Relaxed surfaces of Ag13Te (P3)

Miller indices refer to the conventional cell with roughly a = 5.0 Å, c = 24.3 Å. A slab's termination, or an adsorbate's site, needn't be the most stable one. Unless it was free, the lattice is the bulk crystal's, which may come from another functional.

A (11-20) slab (130 Ag and 10 Te atoms), relaxed in r2SCAN+rVV10 with the first 47 atoms held:
140
Lattice="8.6145 0 0 0 24.3502 0 0 0 26.0166" pbc="T T F"
Ag 1.436 3.543 11.356
Ag 4.307 3.529 11.356
Ag 7.179 3.566 11.356
Ag 1.436 10.648 11.356
Te 7.179 10.737 11.356
Te 4.307 13.706 11.356
Ag 7.179 13.663 11.356
Ag 1.436 20.814 11.356
Ag 4.307 20.771 11.356
Ag 7.179 20.807 11.356
Ag 2.869 1.179 12.19
Ag 5.748 1.179 12.185
Ag 8.611 1.179 12.181
Ag 0.005 8.255 12.2
Ag 2.882 8.255 12.174
Ag 5.728 8.255 12.182
Ag 0.002 18.432 12.174
Ag 2.861 18.432 12.189
Ag 5.752 18.432 12.192
Ag 1.426 5.908 13.013
Ag 4.313 5.908 13.006
Ag 7.183 5.908 13.023
Ag 1.448 16.082 13
Ag 4.314 16.082 13.032
Ag 7.16 16.082 13.011
Ag 1.43 23.163 13.017
Ag 4.307 23.163 13.007
Ag 7.185 23.163 13.018
Ag 0 3.529 13.843
Ag 5.743 3.543 13.843
Ag 2.872 3.566 13.843
Ag 5.743 10.648 13.843
Te 2.872 10.737 13.843
Te 0 13.706 13.843
Ag 2.872 13.663 13.843
Ag 0 20.771 13.843
Ag 2.872 20.807 13.843
Ag 5.743 20.814 13.843
Ag 1.441 1.179 14.671
Ag 4.304 1.179 14.667
Ag 7.176 1.179 14.677
Ag 1.421 8.255 14.669
Ag 4.312 8.255 14.686
Ag 7.189 8.255 14.66
Ag 1.445 18.432 14.679
Ag 4.309 18.432 14.661
Ag 7.168 18.432 14.676
Ag 2.869 1.177 7.302
Ag 5.746 1.168 7.295
Ag 8.613 1.17 7.297
Ag 5.725 8.108 7.294
Ag 8.581 8.105 7.298
Ag 2.853 8.154 7.317
Ag 2.793 18.489 7.293
Ag 8.577 18.547 7.269
Ag 5.681 18.574 7.27
Ag 1.436 5.835 8.023
Ag 4.275 5.833 8.018
Ag 1.393 16.12 8.048
Ag 7.058 16.289 7.963
Ag 1.435 23.183 8.026
Ag 4.302 23.191 8.013
Ag 7.183 23.188 8.028
Ag 7.168 5.852 8.075
Ag 4.236 16.232 8.051
Te 8.193 13.89 8.647
Te 2.496 10.792 8.725
Ag 2.867 3.537 8.82
Ag 5.734 3.544 8.794
Ag 8.605 3.546 8.804
Ag 0.001 20.872 8.827
Ag 2.879 20.861 8.789
Ag 5.733 20.893 8.802
Ag 1.433 1.211 9.721
Ag 4.31 1.202 9.716
Ag 7.174 1.215 9.721
Ag 4.291 8.202 9.717
Ag 1.389 8.252 9.72
Ag 7.138 8.312 9.69
Ag 2.069 13.526 9.706
Ag 1.408 18.491 9.709
Ag 4.295 18.518 9.703
Ag 7.155 18.519 9.706
Ag 4.808 10.903 10.077
Ag 2.857 5.88 10.537
Ag 5.73 5.881 10.525
Ag 8.608 5.903 10.524
Ag 2.853 16.129 10.513
Ag 5.745 16.113 10.497
Ag 0 23.172 10.529
Ag 2.876 23.165 10.525
Ag 5.738 23.161 10.533
Ag 8.613 16.068 10.553
Ag 0.01 5.936 15.513
Ag 2.875 5.9 15.512
Ag 5.73 5.893 15.498
Ag 0.004 16.086 15.533
Ag 2.846 16.071 15.491
Ag 5.781 16.109 15.484
Ag 0.002 23.171 15.502
Ag 2.873 23.169 15.501
Ag 5.739 23.175 15.504
Ag 1.209 10.843 16.078
Te 4.448 13.646 16.245
Ag 1.436 3.492 16.308
Ag 4.308 3.47 16.306
Ag 7.183 3.507 16.305
Ag 4.305 20.749 16.31
Ag 1.441 20.777 16.309
Ag 7.172 20.776 16.307
Te 6.883 10.618 16.395
Ag 7.947 13.41 16.53
Ag 2.87 1.13 17.234
Ag 5.746 1.132 17.229
Ag 8.614 1.136 17.222
Ag 2.897 8.15 17.214
Ag 5.726 8.163 17.224
Ag 0.049 8.291 17.245
Ag 4.194 10.758 17.191
Ag 0.006 18.422 17.186
Ag 2.857 18.409 17.237
Ag 5.741 18.432 17.253
Ag 2.138 13.174 17.68
Ag 4.302 16.087 17.884
Ag 4.332 5.842 17.99
Ag 1.42 5.865 17.996
Ag 7.198 5.878 17.99
Ag 1.48 16.07 17.988
Ag 7.138 16.131 17.974
Ag 1.433 23.158 18.004
Ag 4.306 23.154 17.992
Ag 7.183 23.158 18.004
Ag 0.004 3.517 18.726
Ag 2.874 3.536 18.714
Ag 5.755 3.517 18.724
Te 1.944 10.274 18.693
Ag 0 20.798 18.71
Ag 2.872 20.811 18.72
Ag 5.744 20.826 18.728
Te 8.555 14.089 19.115

A (11-24) slab (130 Ag and 10 Te atoms), relaxed in r2SCAN+rVV10 with the first 50 atoms held:
140
Lattice="8.6145 0 0 0 26.3036 0 0 0 25.5408" pbc="T T F"
Ag 2.869 0.466 10.793
Ag 5.748 0.464 10.788
Ag 8.611 0.463 10.784
Ag 1.436 10.798 11.044
Te 7.179 10.88 11.011
Ag 1.445 19.26 11.177
Ag 4.309 19.253 11.16
Ag 7.168 19.259 11.174
Ag 0 3.267 11.434
Ag 2.872 3.301 11.42
Ag 5.743 3.28 11.429
Ag 4.307 22.05 11.821
Ag 1.436 22.09 11.804
Ag 7.179 22.083 11.807
Ag 0.006 6.093 12.062
Ag 2.876 6.1 12.078
Ag 5.733 6.096 12.069
Ag 2.872 14.529 12.207
Te 0 14.569 12.19
Ag 4.307 24.888 12.444
Ag 1.43 24.892 12.454
Ag 7.185 24.892 12.454
Ag 0.005 8.902 12.73
Ag 2.882 8.892 12.706
Ag 5.728 8.895 12.714
Ag 0.007 17.402 12.843
Ag 2.853 17.394 12.824
Ag 5.755 17.39 12.813
Ag 1.441 1.405 13.09
Ag 4.304 1.403 13.086
Ag 7.176 1.407 13.095
Ag 5.743 11.738 13.346
Te 2.872 11.821 13.313
Ag 0.002 20.194 13.462
Ag 2.861 20.2 13.476
Ag 5.752 20.201 13.479
Ag 1.436 4.22 13.731
Ag 4.307 4.208 13.737
Ag 7.179 4.242 13.723
Ag 0 22.99 14.123
Ag 2.872 23.024 14.109
Ag 5.743 23.03 14.106
Ag 1.426 7.036 14.371
Ag 4.313 7.034 14.364
Ag 7.183 7.04 14.38
Te 4.307 15.509 14.492
Ag 7.179 15.469 14.509
Ag 0 25.829 14.746
Ag 2.878 25.833 14.756
Ag 5.737 25.833 14.756
Te 7.797 13.443 7.147
Ag 4.32 20.211 7.304
Ag 1.441 20.299 7.251
Ag 7.164 20.257 7.281
Ag 2.872 4.234 7.56
Ag 5.744 4.154 7.554
Ag 8.609 4.172 7.554
Ag 1.437 23.043 7.866
Ag 4.309 23.011 7.852
Ag 7.177 23.03 7.866
Ag 5.728 6.906 8.137
Ag 8.582 6.922 8.144
Ag 2.846 6.995 8.12
Ag 0.113 15.79 8.107
Ag 2.912 15.663 8.202
Ag 5.864 15.285 8.341
Ag 1.439 25.802 8.493
Ag 4.308 25.788 8.496
Ag 7.175 25.802 8.494
Te 2.477 9.874 8.562
Ag 1.528 13.113 8.563
Ag 5.756 18.215 8.77
Ag 2.846 18.34 8.785
Ag 0.015 18.403 8.818
Ag 1.437 2.27 9.068
Ag 4.302 2.264 9.071
Ag 7.181 2.281 9.09
Ag 2.872 21.148 9.517
Ag 5.742 21.132 9.521
Ag 0.001 21.151 9.523
Te 3.978 13.547 9.746
Ag 1.432 5.122 9.785
Ag 4.294 5.129 9.779
Ag 7.179 5.147 9.797
Ag 4.681 10.68 9.931
Ag 7.584 13.515 9.878
Ag 5.738 23.944 10.146
Ag -0.001 23.963 10.14
Ag 2.878 23.952 10.147
Ag 7.132 7.997 10.35
Ag 1.38 7.949 10.406
Ag 4.292 7.95 10.391
Ag 1.472 16.498 10.484
Ag 4.352 16.471 10.505
Ag 7.21 16.483 10.491
Ag 1.445 9.793 15.032
Ag 4.317 9.781 15.05
Ag 7.207 9.804 15.034
Ag 7.14 18.357 15.12
Ag 1.453 18.224 15.185
Ag 4.281 18.323 15.189
Ag 2.871 2.338 15.4
Ag 8.611 2.35 15.393
Ag 5.749 2.352 15.395
Ag 1.275 12.762 15.358
Te 6.858 12.782 15.678
Ag 1.434 21.153 15.747
Ag 4.304 21.156 15.744
Ag 7.177 21.187 15.752
Ag 2.872 5.159 16.017
Ag 5.744 5.159 16.025
Ag 8.613 5.166 16.021
Ag 2.155 15.428 16.223
Ag 4.196 13.071 16.497
Ag 1.438 24.032 16.464
Ag 4.305 24.017 16.457
Ag 7.18 24.045 16.474
Ag 2.88 7.929 16.742
Ag 5.728 7.975 16.768
Ag 0.01 8.066 16.788
Te 8.376 16.571 16.943
Ag 1.433 0.502 17.048
Ag 4.31 0.495 17.047
Ag 7.179 0.514 17.047
Ag 0.055 10.909 17.217
Ag 5.729 10.684 17.289
Ag 2.907 10.584 17.371
Ag -0.001 19.357 17.433
Ag 2.876 19.383 17.406
Ag 5.729 19.39 17.391
Ag 1.435 3.276 17.673
Ag 4.309 3.255 17.674
Ag 7.179 3.289 17.687
Ag 0.004 22.088 17.972
Ag 2.87 22.132 17.983
Ag 5.741 22.138 17.989
Te 1.938 13.074 18.069
Ag 7.189 6.079 18.245
Ag 1.425 6.049 18.26
Ag 4.31 6.01 18.285

A (11-21) slab (130 Ag and 10 Te atoms), relaxed in r2SCAN+rVV10 with the first 50 atoms held:
140
Lattice="8.6145 0 0 -4.3073 24.4769 0 0 0 26.4725" pbc="T T F"
Ag -2.872 21.212 11.124
Ag 0 21.169 11.128
Ag 2.872 21.205 11.125
Ag -0.003 1.509 11.465
Ag 2.869 1.51 11.475
Ag 5.748 1.51 11.469
Ag 1.426 6.299 11.813
Ag 4.313 6.298 11.806
Ag 7.183 6.3 11.823
Te 0 14.14 11.846
Ag 2.872 14.097 11.851
Te 2.872 11.187 12.148
Ag 5.743 11.099 12.157
Ag -1.446 18.927 12.195
Ag 1.445 18.927 12.198
Ag 4.309 18.925 12.179
Ag -2.878 23.717 12.538
Ag 0 23.716 12.528
Ag 2.878 23.717 12.538
Ag 0 4.016 12.88
Ag 5.743 4.03 12.879
Ag 2.872 4.053 12.876
Ag -1.426 8.801 13.213
Ag 1.421 8.802 13.222
Ag 4.312 8.804 13.239
Ag -2.859 16.671 13.24
Ag 0.007 16.674 13.272
Ag 2.853 16.672 13.251
Ag 4.307 21.421 13.602
Ag -1.436 21.457 13.599
Ag 1.436 21.464 13.598
Ag 1.441 1.763 13.943
Ag 4.304 1.762 13.939
Ag 7.176 1.763 13.949
Ag 0.006 6.55 14.28
Ag 2.876 6.552 14.297
Ag 5.733 6.551 14.287
Ag -1.436 14.35 14.325
Te 4.307 14.393 14.32
Te -1.436 11.44 14.622
Ag 1.436 11.351 14.631
Ag -2.863 19.18 14.672
Ag 0.002 19.178 14.653
Ag 2.861 19.179 14.669
Ag -1.43 23.97 15.012
Ag 1.43 23.97 15.012
Ag 4.307 23.969 15.002
Ag 1.436 4.282 15.353
Ag 4.307 4.269 15.354
Ag 7.179 4.306 15.35
Te 2.745 10.212 7.154
Ag -1.498 18.461 7.329
Ag 1.392 18.529 7.298
Ag 4.286 18.5 7.302
Ag -0.003 23.254 7.637
Ag -2.872 23.227 7.655
Ag 2.875 23.24 7.653
Ag -0.002 3.505 8
Ag 2.869 3.517 8.005
Ag 5.741 3.516 7.995
Ag 4.313 8.194 8.245
Ag 2.774 16.322 8.227
Ag 1.351 8.156 8.275
Ag 5.718 16.175 8.324
Ag -0.049 16.292 8.315
Ag 7.148 8.245 8.374
Ag -1.427 20.977 8.568
Ag 1.426 21.005 8.58
Ag 4.308 20.981 8.608
Ag 1.439 1.256 8.929
Ag 4.307 1.258 8.934
Ag 7.172 1.266 8.936
Ag 4.59 10.937 9.103
Te 3.918 13.962 9.13
Ag -0.022 6.005 9.286
Ag 2.858 5.992 9.311
Ag 5.716 6.017 9.269
Ag 1.646 10.837 9.637
Te -1.316 10.992 9.748
Ag -2.888 18.715 9.728
Ag -0.007 18.748 9.718
Ag 2.852 18.74 9.721
Ag -1.43 23.488 10.063
Ag 1.431 23.491 10.063
Ag 4.306 23.502 10.065
Ag -2.213 13.759 10.24
Ag 1.425 3.771 10.416
Ag 4.308 3.765 10.414
Ag 7.17 3.796 10.415
Ag 2.886 8.498 10.723
Ag 5.715 8.539 10.74
Ag 0.017 8.548 10.768
Ag -1.446 16.45 10.771
Ag 1.445 16.438 10.759
Ag 4.312 16.4 10.809
Ag -0.002 9.03 15.715
Ag 5.733 9.016 15.7
Ag 2.873 9.053 15.672
Ag -1.463 16.936 15.723
Ag 1.477 16.955 15.708
Ag 4.325 16.938 15.783
Ag -2.868 21.708 16.06
Ag 0.005 21.678 16.064
Ag 2.862 21.707 16.062
Ag 5.034 11.706 16.302
Ag -0.006 1.985 16.413
Ag 2.87 1.979 16.413
Ag 5.75 1.991 16.417
Te 0.279 14.554 16.631
Ag 1.417 6.733 16.762
Ag 7.171 6.731 16.762
Ag 4.289 6.752 16.756
Ag 3.537 14.335 16.99
Ag 4.287 19.472 17.145
Ag 1.444 19.441 17.229
Ag -1.425 19.477 17.191
Te 2.527 11.53 17.308
Ag -2.875 24.218 17.548
Ag 0.003 24.216 17.547
Ag 2.872 24.214 17.541
Ag -2.232 14.726 17.603
Ag -0.013 4.471 17.896
Ag 2.874 4.497 17.882
Ag 5.75 4.504 17.916
Ag -0.019 17.187 18.081
Ag -1.482 9.194 18.155
Ag 1.342 9.165 18.234
Ag 4.288 9.3 18.156
Ag 2.835 17.207 18.186
Ag -2.843 17.403 18.282
Ag 4.308 21.945 18.468
Ag -1.435 21.971 18.478
Ag 1.434 21.958 18.48
Ag 1.439 2.241 18.826
Ag 4.306 2.245 18.823
Ag 7.175 2.22 18.841
Ag -0.042 6.949 19.175
Ag 2.855 6.989 19.178
Ag 5.683 7.028 19.158
Te 4.399 15.279 19.418

A (11-22) slab (130 Ag and 10 Te atoms), relaxed in r2SCAN+rVV10 with the first 56 atoms held:
140
Lattice="8.6145 0 0 0 24.853 0 0 0 25.9971" pbc="T T F"
Ag 2.882 8.75 10.934
Ag 5.728 8.751 10.942
Ag 0.005 8.755 10.96
Ag 1.436 3.969 11.076
Ag 4.307 3.955 11.079
Ag 7.179 3.992 11.072
Ag 0 24.02 11.204
Ag 2.878 24.022 11.214
Ag 5.737 24.022 11.214
Ag 4.309 19.218 11.334
Ag 7.168 19.221 11.349
Ag 1.445 19.222 11.352
Te 0 14.424 11.479
Ag 2.872 14.382 11.488
Ag 5.743 11.428 12.091
Te 2.872 11.515 12.073
Ag 1.426 6.618 12.226
Ag 4.313 6.616 12.219
Ag 7.183 6.62 12.236
Ag 2.869 1.82 12.366
Ag 5.748 1.819 12.361
Ag 8.611 1.818 12.357
Ag 4.307 21.844 12.502
Ag 1.436 21.886 12.493
Ag 7.179 21.879 12.494
Ag 0.007 17.087 12.645
Ag 2.853 17.083 12.625
Ag 5.755 17.08 12.614
Ag 1.421 9.249 13.379
Ag 7.189 9.247 13.371
Ag 4.312 9.252 13.396
Ag 0 4.453 13.515
Ag 2.872 4.489 13.508
Ag 5.743 4.466 13.513
Ag 4.307 24.518 13.64
Ag 1.43 24.52 13.651
Ag 7.185 24.52 13.651
Ag 0.002 19.716 13.771
Ag 2.861 19.719 13.786
Ag 5.752 19.72 13.789
Te 4.307 14.922 13.915
Ag 7.179 14.879 13.924
Ag 1.436 11.926 14.527
Te 7.179 12.013 14.509
Ag 0.006 7.114 14.656
Ag 2.876 7.118 14.673
Ag 5.733 7.116 14.663
Ag 1.441 2.316 14.798
Ag 4.304 2.316 14.794
Ag 7.176 2.318 14.803
Ag 0 22.341 14.938
Ag 2.872 22.377 14.931
Ag 5.743 22.384 14.929
Ag 1.448 17.578 15.05
Ag 4.314 17.585 15.082
Ag 7.16 17.58 15.061
Te 2.742 10.13 7.198
Ag 1.432 5.544 7.427
Ag 4.303 5.552 7.425
Ag 7.175 5.656 7.458
Ag 2.873 0.815 7.558
Ag 5.742 0.816 7.557
Ag 8.614 0.825 7.558
Ag 8.504 16.401 7.738
Ag 1.448 20.947 7.667
Ag 4.326 20.851 7.704
Ag 7.169 20.914 7.683
Ag 2.723 16.272 7.784
Ag 5.737 15.921 7.938
Ag 4.306 8.183 8.425
Ag 1.341 8.154 8.455
Ag 7.133 8.261 8.517
Ag 2.872 3.433 8.587
Ag 5.754 3.443 8.576
Ag 8.599 3.446 8.583
Ag 1.435 23.534 8.725
Ag 4.308 23.508 8.695
Ag 7.177 23.531 8.725
Te 3.871 13.9 8.785
Ag 5.768 18.659 8.806
Ag 0.016 18.831 8.888
Ag 2.854 18.78 8.866
Ag 4.548 10.965 9.155
Ag 1.612 10.934 9.608
Te 7.304 11.021 9.648
Ag 2.865 6.108 9.807
Ag 5.714 6.121 9.79
Ag 8.612 6.114 9.798
Ag 1.437 1.333 9.929
Ag 4.308 1.328 9.926
Ag 7.176 1.333 9.932
Ag 6.269 13.814 10.123
Ag 0.001 21.398 10.064
Ag 2.875 21.409 10.061
Ag 5.746 21.389 10.056
Ag 1.416 16.632 10.169
Ag 4.287 16.603 10.225
Ag 7.166 16.611 10.187
Ag 2.853 9.704 15.788
Ag 5.739 9.691 15.817
Ag 8.592 9.689 15.835
Ag 1.438 4.93 15.95
Ag 7.181 4.94 15.945
Ag 4.88 12.459 15.938
Ag 4.31 4.949 15.954
Ag 0.003 0.148 16.077
Ag 2.872 0.155 16.082
Ag 5.74 0.158 16.081
Ag 1.457 20.221 16.215
Ag 4.306 20.22 16.2
Ag 7.164 20.227 16.211
Ag 2.932 15.33 16.468
Ag 5.826 15.36 16.54
Te 0.042 15.483 16.479
Ag 7.192 7.508 17.132
Ag 1.424 7.557 17.162
Ag 4.325 7.661 17.223
Te 2.453 12.467 17.153
Ag 0 2.794 17.276
Ag 2.874 2.826 17.31
Ag 5.743 2.814 17.292
Ag 1.428 22.898 17.432
Ag 4.303 22.899 17.422
Ag 7.188 22.9 17.425
Ag 0.006 18.128 17.524
Ag 2.838 18.131 17.563
Ag 5.792 18.17 17.574
Ag 4.301 10.391 18.066
Ag 1.308 10.087 18.205
Ag 0.009 5.384 18.34
Ag 5.737 5.425 18.331
Ag 2.886 5.465 18.313
Ag 7.089 9.96 18.253
Ag 1.438 0.666 18.453
Ag 4.308 0.667 18.451
Ag 7.179 0.663 18.455
Ag -0.001 20.708 18.553
Ag 2.871 20.767 18.574
Ag 5.744 20.791 18.581
Te 4.35 16.156 18.764
